Relaxed structures from a DFT study of these cases:
- interstitial O in TiSi2 (Cmcm)
- off-center O on Ti's site in TiSi2 (Cmcm)
- off-center O on Si's site in TiSi2 (Cmcm)

They can include metastable forms and reference structures, such as a clean host or a free molecule. Learned potentials proposed many of the starting structures, and made any amorphous part.

A periodic cell (OSi144Ti71), relaxed in r2SCAN:
216
Lattice="-10.5825 0 -10.6963 10.5825 0 -10.6963 10.5825 -13.5139 0" pbc="T T T"
Ti 7.059 -12.122 -18.718
Ti 10.588 -12.127 -18.715
Si 8.819 -10.134 -18.718
Si 7.053 -7.547 -18.719
Si 3.488 -7.435 -18.732
Ti 5.275 -5.353 -18.723
Si 3.565 -3.379 -18.676
Si -1.757 -0.801 -18.714
Si 1.776 -0.799 -18.71
Ti 5.293 -8.146 -16.95
Si 3.407 -5.846 -17
Si 8.824 -12.734 -16.937
Si 12.35 -12.733 -16.929
Si 7.052 -10.134 -16.935
Si 10.583 -10.144 -16.935
Ti 8.818 -8.152 -16.938
Si 7.041 -5.972 -16.937
Si 1.813 -3.419 -16.905
Si 5.306 -3.372 -16.926
Ti 0.024 -1.438 -16.941
Ti 3.541 -1.373 -16.914
Ti 3.526 -12.113 -15.158
Ti 7.055 -12.118 -15.153
Ti 10.583 -12.122 -15.153
Si 5.289 -10.121 -15.16
Si 8.819 -10.132 -15.153
Si 10.581 -7.554 -15.155
Si -0.015 -7.496 -15.178
Si 3.53 -7.475 -15.194
Si 7.052 -7.544 -15.154
Ti 5.285 -5.36 -15.155
Ti 8.816 -5.364 -15.156
Si -5.288 -0.779 -15.158
Si -1.757 -0.793 -15.152
Ti 14.112 -12.12 -15.147
Si 12.346 -10.129 -15.146
Ti -1.778 -5.375 -15.139
Ti 1.754 -5.349 -15.132
Si -3.534 -3.369 -15.146
Si -0.003 -3.376 -15.133
Si 3.533 -3.354 -15.131
Si 7.063 -3.372 -15.143
Si 1.765 -0.801 -15.142
Si 5.298 -0.786 -15.143
Si 5.29 -12.721 -13.371
Si 8.821 -12.722 -13.371
Si 12.346 -12.721 -13.368
Si 15.878 -12.722 -13.363
Si 3.524 -10.133 -13.381
Si 7.052 -10.138 -13.373
Si 10.581 -10.135 -13.364
Si 14.108 -10.138 -13.362
Ti 8.818 -8.151 -13.371
Ti 1.763 -8.139 -13.387
Ti 5.284 -8.145 -13.378
Ti 12.342 -8.149 -13.364
Si -0.009 -5.97 -13.362
Si 3.531 -5.968 -13.368
Si 7.059 -5.964 -13.367
Si 10.572 -5.975 -13.384
Si -1.76 -3.382 -13.367
Si 1.764 -3.371 -13.36
Si 5.301 -3.383 -13.361
Si 8.83 -3.392 -13.358
Ti -3.524 -1.389 -13.37
Ti -0.001 -1.387 -13.356
Ti 3.533 -1.385 -13.356
Ti 7.063 -1.396 -13.362
Ti 12.395 -5.377 -11.708
Ti 0.003 -12.121 -11.586
Ti 3.526 -12.123 -11.588
Ti 7.051 -12.122 -11.591
Ti 10.582 -12.119 -11.587
Ti 14.11 -12.116 -11.583
Ti 17.644 -12.122 -11.583
Si -1.76 -10.133 -11.589
Si 1.763 -10.129 -11.596
Si 5.287 -10.131 -11.593
Si 8.818 -10.126 -11.589
Si 12.343 -10.116 -11.577
Si 15.875 -10.127 -11.583
Si -3.525 -7.552 -11.587
Si 0.002 -7.55 -11.59
Si 7.049 -7.554 -11.594
Si 3.522 -7.548 -11.594
Si 10.569 -7.481 -11.554
Si 14.125 -7.492 -11.568
Ti -5.282 -5.372 -11.601
Ti -1.766 -5.364 -11.582
Ti 1.763 -5.36 -11.59
Ti 5.295 -5.365 -11.585
Ti 8.849 -5.372 -11.558
Si -3.525 -3.371 -11.586
Si 0.001 -3.371 -11.581
Si 3.531 -3.371 -11.582
Si 7.067 -3.384 -11.578
Si 10.612 -3.387 -11.581
Si -8.812 -0.801 -11.595
Si -5.293 -0.792 -11.589
Si -1.764 -0.78 -11.584
Si 1.765 -0.779 -11.581
Si 5.298 -0.785 -11.58
Si 8.828 -0.798 -11.585
Si 12.428 -3.453 -9.91
Si 1.766 -12.746 -9.803
Si 5.29 -12.736 -9.803
Si 8.819 -12.716 -9.804
Si 12.346 -12.713 -9.803
Si 15.876 -12.719 -9.802
Si 19.408 -12.737 -9.803
Si 0.002 -10.144 -9.805
Si 3.524 -10.146 -9.807
Si 7.051 -10.14 -9.81
Si 10.573 -10.129 -9.8
Si 14.112 -10.125 -9.798
Si 17.639 -10.137 -9.806
Ti -1.76 -8.153 -9.804
Ti 1.761 -8.153 -9.807
Ti 5.28 -8.156 -9.808
Ti 8.792 -8.169 -9.802
Ti 15.881 -8.151 -9.799
Ti 12.339 -8.132 -9.819
Si -3.536 -5.975 -9.806
Si -0.001 -5.971 -9.806
Si 3.523 -5.973 -9.808
Si 7.053 -5.985 -9.807
Si 14.008 -5.861 -9.793
Si -5.274 -3.391 -9.808
Si -1.761 -3.38 -9.803
Si 1.764 -3.38 -9.804
Si 5.293 -3.385 -9.802
Si 8.827 -3.407 -9.788
Ti -7.063 -1.435 -9.794
Ti -3.522 -1.39 -9.807
Ti 0.001 -1.39 -9.803
Ti 3.53 -1.392 -9.802
Ti 7.06 -1.398 -9.801
Ti 10.588 -1.403 -9.807
Si 10.779 -5.832 -9.703
O 11.594 -4.48 -8.751
Ti 3.528 -12.125 -8.022
Ti 7.053 -12.124 -8.022
Ti 10.583 -12.121 -8.022
Ti 14.109 -12.119 -8.023
Si 1.764 -10.138 -8.023
Si 5.288 -10.136 -8.024
Si 8.813 -10.134 -8.024
Si 12.341 -10.111 -8.025
Si 15.871 -10.127 -8.025
Si 7.035 -7.562 -8.021
Si -0.002 -7.545 -8.024
Si 3.522 -7.547 -8.025
Si 10.583 -7.457 -8.039
Ti -1.769 -5.361 -8.021
Ti 1.762 -5.363 -8.024
Ti 5.281 -5.369 -8.021
Ti 8.734 -5.396 -7.986
Si -3.526 -3.37 -8.021
Si -0.002 -3.372 -8.022
Si 3.526 -3.373 -8.024
Si 7.047 -3.38 -8.018
Si 10.468 -3.379 -7.972
Si -5.29 -0.808 -8.019
Si -1.763 -0.781 -8.022
Si 1.765 -0.779 -8.022
Si 5.294 -0.782 -8.022
Si 14.11 -10.123 -6.251
Si 10.632 -5.892 -6.281
Si 5.294 -12.732 -6.237
Si 8.821 -12.72 -6.238
Si 12.346 -12.713 -6.241
Si 15.874 -12.717 -6.241
Si 3.524 -10.148 -6.238
Si 7.052 -10.145 -6.236
Si 10.576 -10.128 -6.249
Ti 1.761 -8.156 -6.242
Ti 5.282 -8.162 -6.237
Ti 8.802 -8.159 -6.245
Ti 12.334 -8.132 -6.236
Si -0.002 -5.972 -6.24
Si 3.523 -5.977 -6.241
Si 7.036 -5.995 -6.229
Si -1.763 -3.381 -6.238
Si 1.763 -3.38 -6.243
Si 5.288 -3.382 -6.242
Si 8.786 -3.412 -6.201
Ti -3.52 -1.389 -6.233
Ti 0.001 -1.391 -6.241
Ti 3.529 -1.389 -6.243
Ti 7.05 -1.391 -6.232
Ti 7.057 -12.124 -4.451
Ti 10.584 -12.118 -4.457
Si 5.29 -10.137 -4.452
Si 8.818 -10.127 -4.46
Si 12.344 -10.115 -4.473
Si 3.524 -7.564 -4.462
Ti 1.767 -5.363 -4.464
Ti 5.294 -5.364 -4.465
Si 0 -3.372 -4.461
Si 3.531 -3.369 -4.468
Si -1.76 -0.785 -4.455
Si 1.764 -0.78 -4.463
Si 7.049 -7.561 -4.449
Si 8.824 -12.727 -2.67
Si 12.347 -12.725 -2.675
Si 7.056 -10.143 -2.672
Si 10.584 -10.136 -2.682
Ti 5.294 -8.158 -2.673
Ti 8.82 -8.154 -2.675
Si 3.554 -5.985 -2.705
Si 7.054 -5.974 -2.673
Si 1.771 -3.371 -2.693
Si 5.305 -3.377 -2.688
Ti 0.004 -1.394 -2.676
Ti 3.539 -1.382 -2.693
Si 3.575 -3.377 -0.944

A periodic cell (OSi144Ti71), relaxed in r2SCAN:
216
Lattice="-10.5825 0 -10.6963 10.5825 0 -10.6963 10.5825 -13.5139 0" pbc="T T T"
Si 1.764 -3.454 -20.424
Si 3.573 -3.336 -18.779
Ti 7.057 -12.125 -18.723
Ti 10.582 -12.118 -18.724
Si 8.816 -10.132 -18.719
Si 7.052 -7.553 -18.719
Si 3.491 -7.52 -18.721
Ti 5.253 -5.357 -18.711
Si -1.764 -0.797 -18.728
Si 1.764 -0.758 -18.738
O 1.764 -4.98 -17.167
Si 3.373 -5.961 -17.019
Si 1.764 -3.241 -16.996
Ti 0.002 -1.4 -16.951
Ti 3.525 -1.4 -16.951
Si 8.817 -12.726 -16.942
Si 12.346 -12.701 -16.942
Si 7.056 -10.141 -16.935
Si 10.583 -10.137 -16.936
Ti 5.315 -8.184 -16.94
Ti 8.819 -8.15 -16.935
Si 7.028 -5.978 -16.938
Si 5.294 -3.378 -16.939
Ti 3.53 -12.133 -15.151
Ti 7.06 -12.124 -15.153
Ti 10.585 -12.119 -15.157
Ti 14.108 -12.119 -15.157
Si 5.294 -10.137 -15.152
Si 8.821 -10.13 -15.152
Si 0.001 -7.499 -15.189
Si 3.526 -7.499 -15.189
Ti -1.719 -5.365 -15.182
Ti 5.246 -5.365 -15.182
Ti 8.807 -5.363 -15.16
Si -3.519 -3.377 -15.158
Si 7.046 -3.377 -15.158
Si -5.286 -0.789 -15.156
Si -1.76 -0.789 -15.156
Si 1.764 -0.771 -15.157
Si 5.288 -0.789 -15.156
Si 12.346 -10.123 -15.147
Si 7.052 -7.547 -15.149
Si 10.584 -7.544 -15.147
Si 0.012 -3.36 -15.14
Si 3.515 -3.36 -15.14
Ti 1.764 -5.388 -15.008
Si 5.296 -12.723 -13.374
Si 8.824 -12.725 -13.373
Si 12.346 -12.72 -13.368
Si 15.869 -12.725 -13.373
Si 3.529 -10.14 -13.377
Si 7.057 -10.139 -13.371
Si 10.585 -10.134 -13.362
Si 14.108 -10.134 -13.362
Ti 1.764 -8.152 -13.38
Ti 5.291 -8.153 -13.372
Ti 8.821 -8.148 -13.368
Ti 12.346 -8.14 -13.353
Si 7.047 -5.961 -13.375
Si 10.576 -5.965 -13.371
Si -1.756 -3.391 -13.375
Si 5.284 -3.391 -13.375
Si 8.82 -3.385 -13.369
Ti -3.52 -1.398 -13.376
Ti 0.001 -1.388 -13.366
Ti 3.526 -1.388 -13.366
Ti 7.048 -1.398 -13.376
Si -0.013 -5.978 -13.346
Si 3.541 -5.978 -13.346
Si 1.764 -3.369 -13.339
Ti -0.004 -12.119 -11.594
Ti 3.531 -12.119 -11.594
Ti 7.057 -12.121 -11.593
Ti 10.583 -12.123 -11.589
Ti 14.11 -12.123 -11.589
Ti 17.636 -12.121 -11.593
Si 1.764 -10.128 -11.594
Si 5.292 -10.131 -11.591
Si 8.82 -10.127 -11.587
Si 12.346 -10.126 -11.577
Si 15.872 -10.127 -11.587
Si -0.003 -7.557 -11.582
Si 3.531 -7.557 -11.582
Si -3.529 -7.543 -11.59
Si 7.056 -7.543 -11.59
Si 10.575 -7.483 -11.554
Si 14.118 -7.483 -11.554
Ti -5.299 -5.365 -11.582
Ti -1.768 -5.363 -11.578
Ti 1.764 -5.36 -11.563
Ti 5.295 -5.363 -11.578
Ti 8.826 -5.365 -11.582
Ti 12.346 -5.347 -11.59
Si -3.523 -3.376 -11.594
Si -0.003 -3.372 -11.575
Si 3.53 -3.372 -11.575
Si 7.05 -3.376 -11.594
Si 10.59 -3.363 -11.594
Si -8.819 -0.8 -11.597
Si -5.285 -0.787 -11.596
Si -1.761 -0.788 -11.59
Si 1.764 -0.785 -11.586
Si 5.289 -0.788 -11.59
Si 8.812 -0.787 -11.596
Si 1.764 -12.714 -9.826
Si 5.295 -12.725 -9.81
Si 8.819 -12.725 -9.808
Si 12.346 -12.723 -9.806
Si 15.873 -12.725 -9.808
Si 19.398 -12.725 -9.81
Si -0.001 -10.14 -9.809
Si 3.529 -10.14 -9.809
Si 7.056 -10.139 -9.809
Si 10.578 -10.142 -9.8
Si 14.114 -10.142 -9.8
Si 17.637 -10.139 -9.809
Ti -1.764 -8.152 -9.804
Ti 5.292 -8.152 -9.804
Ti 8.812 -8.16 -9.796
Ti 12.346 -8.166 -9.822
Ti 15.881 -8.16 -9.796
Ti 1.764 -8.15 -9.805
Si -3.548 -5.976 -9.8
Si -0.006 -5.969 -9.798
Si 3.534 -5.969 -9.798
Si 7.076 -5.976 -9.8
Si -5.278 -3.373 -9.822
Si -1.768 -3.382 -9.801
Si 1.764 -3.38 -9.795
Si 5.295 -3.382 -9.801
Si 8.806 -3.373 -9.822
Ti -7.05 -1.375 -9.827
Ti -3.523 -1.389 -9.812
Ti 0 -1.393 -9.803
Ti 3.528 -1.393 -9.803
Ti 7.051 -1.389 -9.812
Ti 10.578 -1.375 -9.827
Si 10.699 -5.887 -9.729
Si 13.994 -5.887 -9.729
Si 10.538 -3.336 -8.082
Ti 3.528 -12.118 -8.028
Ti 7.053 -12.125 -8.027
Ti 10.581 -12.137 -8.025
Ti 14.111 -12.137 -8.025
Si 1.764 -10.128 -8.024
Si 5.294 -10.132 -8.023
Si 8.818 -10.144 -8.025
Si 12.346 -10.145 -8.024
Si 15.875 -10.144 -8.025
Si 7.058 -7.553 -8.023
Si -0.002 -7.544 -8.018
Si 3.529 -7.544 -8.018
Si 10.619 -7.52 -8.025
Ti -1.778 -5.362 -8.019
Ti 1.764 -5.362 -8.018
Ti 5.305 -5.362 -8.019
Ti 8.857 -5.357 -8.015
Si -3.537 -3.37 -8.021
Si -0.004 -3.374 -8.019
Si 3.531 -3.374 -8.019
Si 7.064 -3.37 -8.021
Si -5.291 -0.797 -8.032
Si -1.765 -0.787 -8.024
Si 1.764 -0.787 -8.023
Si 5.293 -0.787 -8.024
Si 10.737 -5.961 -6.323
Si 5.293 -12.726 -6.246
Si 8.817 -12.725 -6.241
Si 12.346 -12.723 -6.241
Si 15.876 -12.725 -6.241
Si 10.57 -10.156 -6.245
Si 14.122 -10.156 -6.245
Si 3.527 -10.137 -6.24
Si 7.054 -10.141 -6.238
Ti 5.291 -8.15 -6.239
Ti 8.795 -8.184 -6.244
Ti 12.346 -8.21 -6.214
Ti 1.764 -8.148 -6.236
Si -0.004 -5.968 -6.235
Si 3.531 -5.968 -6.235
Si 7.082 -5.978 -6.242
Si -1.767 -3.38 -6.24
Si 1.764 -3.381 -6.238
Si 5.295 -3.38 -6.24
Si 8.816 -3.378 -6.243
Ti -3.523 -1.389 -6.241
Ti -0.001 -1.394 -6.24
Ti 3.528 -1.394 -6.24
Ti 7.05 -1.389 -6.241
Ti 7.05 -12.124 -4.457
Ti 10.58 -12.133 -4.455
Si 5.29 -10.13 -4.455
Si 8.816 -10.137 -4.456
Si 12.346 -10.147 -4.461
Si 3.526 -7.544 -4.451
Si 7.058 -7.547 -4.453
Ti 5.303 -5.363 -4.463
Si -0.003 -3.372 -4.46
Si 3.53 -3.372 -4.46
Si -1.769 -0.789 -4.46
Si 1.764 -0.787 -4.461
Ti 1.764 -5.358 -4.45
Si 8.814 -12.723 -2.678
Si 12.346 -12.727 -2.675
Si 7.053 -10.139 -2.674
Si 10.581 -10.14 -2.681
Ti 8.819 -8.153 -2.676
Ti 5.289 -8.148 -2.671
Si 3.534 -5.965 -2.675
Si 7.063 -5.961 -2.679
Si 1.764 -3.372 -2.671
Si 5.29 -3.385 -2.673
Ti -0.005 -1.389 -2.683
Ti 3.533 -1.389 -2.683
Si 8.818 -10.131 -0.894
Si 3.52 -3.363 -0.897

A periodic cell (OSi144Ti71), relaxed in r2SCAN:
216
Lattice="-10.5825 0 -10.6963 10.5825 0 -10.6963 10.5825 -13.5139 0" pbc="T T T"
Ti 7.055 -12.124 -18.719
Ti 10.585 -12.131 -18.719
Si 5.297 -10.13 -18.719
Si 8.824 -10.138 -18.719
Si 7.068 -7.554 -18.719
Si 3.523 -7.476 -18.719
Ti 5.351 -5.384 -18.719
O 2.23 -4.11 -18.719
Si 3.746 -3.27 -18.719
Si -1.776 -0.81 -18.719
Si 1.774 -0.831 -18.719
Si 3.494 -5.943 -16.954
Si 1.683 -3.507 -17.027
Si 12.347 -12.757 -16.939
Si 8.818 -12.736 -16.939
Si 3.536 -10.131 -16.942
Si 7.061 -10.143 -16.932
Si 10.587 -10.149 -16.934
Ti 5.313 -8.159 -16.937
Ti 8.83 -8.159 -16.933
Si 7.07 -5.987 -16.926
Si 5.311 -3.419 -16.899
Ti 0 -1.432 -16.949
Ti 3.536 -1.412 -16.928
Ti 3.525 -12.117 -15.151
Ti 10.583 -12.128 -15.155
Ti 14.108 -12.123 -15.155
Si 1.765 -10.118 -15.166
Si 5.296 -10.129 -15.151
Si -0.001 -7.467 -15.198
Si 3.545 -7.518 -15.165
Ti -1.764 -5.366 -15.156
Ti 8.824 -5.365 -15.151
Si 3.51 -3.385 -15.181
Si -5.299 -0.779 -15.15
Si -1.766 -0.794 -15.152
Si 1.759 -0.817 -15.15
Si 5.293 -0.788 -15.151
Ti 7.055 -12.122 -15.149
Si 8.823 -10.134 -15.148
Si 12.347 -10.133 -15.148
Si 7.067 -7.557 -15.143
Si 10.588 -7.548 -15.146
Ti 5.306 -5.379 -15.138
Ti 1.767 -5.348 -15.15
Si -0.011 -3.364 -15.137
Si 7.069 -3.375 -15.141
Si 5.289 -12.718 -13.368
Si 8.82 -12.724 -13.37
Si 12.344 -12.733 -13.375
Si 15.871 -12.718 -13.373
Si 3.526 -10.137 -13.375
Si 7.059 -10.14 -13.367
Si 10.587 -10.135 -13.361
Si 14.109 -10.137 -13.365
Ti 5.294 -8.153 -13.367
Ti 1.762 -8.141 -13.384
Ti 8.826 -8.149 -13.362
Ti 12.345 -8.141 -13.357
Si -0.002 -5.968 -13.369
Si 3.535 -5.97 -13.366
Si 7.062 -5.97 -13.364
Si 10.581 -5.968 -13.372
Si -1.761 -3.38 -13.375
Si 1.763 -3.373 -13.38
Si 5.271 -3.383 -13.386
Si 8.821 -3.38 -13.365
Ti -3.529 -1.391 -13.37
Ti -0.006 -1.388 -13.359
Ti 3.527 -1.393 -13.37
Ti 7.053 -1.391 -13.371
Ti 0 -12.128 -11.586
Ti 3.525 -12.123 -11.586
Ti 7.056 -12.118 -11.587
Ti 10.584 -12.117 -11.585
Ti 14.107 -12.117 -11.589
Ti 17.638 -12.122 -11.592
Si 1.764 -10.133 -11.593
Si 5.291 -10.132 -11.588
Si 8.823 -10.122 -11.581
Si 12.347 -10.118 -11.575
Si 15.878 -10.129 -11.589
Si -3.516 -7.557 -11.598
Si 7.058 -7.551 -11.585
Si 0.005 -7.548 -11.595
Si 3.524 -7.549 -11.591
Si 14.127 -7.518 -11.576
Ti -5.276 -5.379 -11.602
Ti -1.759 -5.365 -11.59
Ti 1.764 -5.358 -11.595
Ti 5.29 -5.365 -11.584
Ti 8.818 -5.366 -11.585
Ti 12.349 -5.348 -11.591
Si -7.073 -3.385 -11.56
Si -3.514 -3.375 -11.6
Si 0.001 -3.37 -11.586
Si 3.522 -3.369 -11.591
Si 7.029 -3.37 -11.609
Si 10.572 -3.364 -11.604
Si -8.823 -0.817 -11.59
Si -5.29 -0.788 -11.59
Si -1.765 -0.783 -11.584
Si 1.762 -0.782 -11.584
Si 5.283 -0.779 -11.591
Si 8.817 -0.794 -11.589
Si 10.581 -7.467 -11.543
Si 1.765 -12.757 -9.801
Si 5.293 -12.727 -9.805
Si 8.82 -12.721 -9.804
Si 12.345 -12.715 -9.805
Si 15.868 -12.718 -9.807
Si 19.4 -12.736 -9.802
Si 0.005 -10.149 -9.807
Si 3.526 -10.145 -9.806
Si 7.057 -10.134 -9.805
Si 10.583 -10.124 -9.795
Si 14.119 -10.131 -9.799
Si 17.643 -10.143 -9.809
Ti -1.753 -8.159 -9.808
Ti 1.765 -8.154 -9.806
Ti 5.286 -8.154 -9.804
Ti 15.895 -8.159 -9.804
Ti 8.814 -8.148 -9.791
Ti 12.355 -8.138 -9.812
Si -3.512 -5.987 -9.815
Si 0.005 -5.973 -9.809
Si 3.525 -5.972 -9.807
Si 7.055 -5.974 -9.806
Si 14.077 -5.943 -9.787
Si -5.272 -3.419 -9.842
Si -1.76 -3.386 -9.805
Si 1.761 -3.381 -9.806
Si 5.274 -3.38 -9.81
Si 8.75 -3.38 -9.846
Ti -7.046 -1.412 -9.813
Ti -3.524 -1.398 -9.809
Ti -0.002 -1.392 -9.803
Ti 3.521 -1.39 -9.806
Ti 7.031 -1.385 -9.814
Ti 10.582 -1.432 -9.792
Si 10.688 -5.83 -9.743
Si 12.265 -3.507 -9.713
Ti 3.526 -12.129 -8.022
Ti 7.055 -12.121 -8.022
Ti 10.584 -12.121 -8.022
Ti 14.108 -12.119 -8.022
Si 1.764 -10.141 -8.022
Si 5.292 -10.132 -8.022
Si 8.824 -10.126 -8.022
Si 12.351 -10.115 -8.022
Si 0.004 -7.545 -8.022
Si 3.526 -7.544 -8.022
Si 7.051 -7.546 -8.022
Si 10.619 -7.432 -8.022
Ti -1.753 -5.368 -8.022
Ti 1.764 -5.362 -8.022
Ti 5.288 -5.358 -8.022
Ti 8.806 -5.345 -8.022
Si -3.522 -3.38 -8.022
Si 0.001 -3.373 -8.022
Si 3.521 -3.369 -8.022
Si 7.022 -3.355 -8.022
Si 10.335 -3.308 -8.022
Si -5.285 -0.782 -8.022
Si -1.765 -0.784 -8.022
Si 1.76 -0.779 -8.022
Si 5.28 -0.779 -8.022
Ti 8.814 -8.148 -6.254
Si 10.688 -5.83 -6.301
Si 5.293 -12.727 -6.24
Si 8.82 -12.721 -6.24
Si 12.345 -12.715 -6.239
Si 15.868 -12.718 -6.238
Si 3.526 -10.145 -6.239
Si 7.057 -10.134 -6.24
Si 10.583 -10.124 -6.249
Ti 1.765 -8.154 -6.238
Ti 5.286 -8.154 -6.24
Ti 12.355 -8.138 -6.233
Si 0.005 -5.973 -6.236
Si 3.525 -5.972 -6.237
Si 7.055 -5.974 -6.238
Si -1.76 -3.386 -6.24
Si 1.761 -3.381 -6.239
Si 5.274 -3.38 -6.235
Si 8.75 -3.38 -6.198
Ti -3.524 -1.398 -6.235
Ti -0.002 -1.392 -6.242
Ti 3.521 -1.39 -6.239
Ti 7.031 -1.385 -6.23
Ti 7.056 -12.118 -4.457
Ti 10.584 -12.117 -4.459
Si 5.291 -10.132 -4.457
Si 8.823 -10.122 -4.464
Si 7.058 -7.551 -4.46
Si 3.524 -7.549 -4.454
Ti 5.29 -5.365 -4.46
Si 0.001 -3.37 -4.459
Si 3.522 -3.369 -4.454
Si -1.765 -0.783 -4.46
Si 1.762 -0.782 -4.46
Ti 1.764 -5.358 -4.449
Si 7.029 -3.37 -4.436
Si 8.82 -12.724 -2.674
Si 12.344 -12.733 -2.669
Si 7.059 -10.14 -2.677
Si 10.587 -10.135 -2.683
Ti 5.294 -8.153 -2.678
Ti 8.826 -8.149 -2.683
Si 3.535 -5.97 -2.678
Si 7.062 -5.97 -2.681
Si 1.763 -3.373 -2.665
Si 5.271 -3.383 -2.659
Ti -0.006 -1.388 -2.685
Ti 3.527 -1.393 -2.674
Si 8.823 -10.134 -0.896
